Crystal record: Mo6MnFeAl4C4 (Cm)

This crystal was modelled from Mo3MnAl2C2 (P3m1; itself a constructed crystal) by replacing 50% of the Mn by Fe in an ordered pattern.

How was it computed?
The DFT code relaxed the cell in r2SCAN, with the DFT code's soft PAW datasets, plane waves to 500 eV, Gaussian smearing of 0.1 eV. A copy was also relaxed with PBEsol.

Computing times, on virtual CPUs of a shared AMD EPYC server
Method | k-points | One run
r2SCAN | 10×10×10 | 3.9 min on 16 CPUs
PBEsol | 10×10×10 | 2.3 min on 8 CPUs
One run is the wall time to compute the 16-atom cell from scratch, at fixed geometry with those k-points, plus any analysis of its bands, orbitals and charges, which differs between methods.

r2SCAN tends to overstate a metal's moments. The formation energy's elemental references include diamond-cubic C and antiferromagnetic fcc Mn. The spins were started parallel, and another order may lie lower.

What does the calculation predict?
Formation energy (eV/atom): r2SCAN gives −0.165, PBEsol gives −0.210
Spin moment per atom (μB): r2SCAN gives 0.18, PBEsol gives 0.14
Volume per atom (Å³): r2SCAN gives 12.66, PBEsol gives 12.44

It has no band gap in r2SCAN, and the states at the Fermi level are mainly Mo d.

What is known of its stability?
At 0 K, the machine-learned potential PET-OMat-S finds no imaginary vibration in a supercell of 64 atoms. Its r2SCAN energy of mixing from Mo3MnAl2C2 and Mo3FeAl2C2 in the P3m1 structure is −4 meV/atom.

Where are the atoms?
Monoclinic, Cm (No. 8), with a = 26.785 Å, b = 2.982 Å, c = 5.168 Å, β = 101.1°
C 2a (0.7111, 0, 0.376), 2a (0.2114, 0, 0.879), 2a (0.9531, 0, 0.620), 2a (0.4531, 0, 0.120)
Al 2a (0.3391, 0, 0.350), 2a (0.8395, 0, 0.831), 2a (0.0827, 0, 0.416), 2a (0.5826, 0, 0.916)
Fe 2a (0.4187, 0, 0.751)
Mn 2a (0.9154, 0, 0.248)
Mo 2a (0, 0, 0.001), 2a (0.5002, 0, 0.501), 2a (0.1650, 0, 0.164), 2a (0.6651, 0, 0.666), 2a (0.2568, 0, 0.589), 2a (0.7582, 0, 0.091)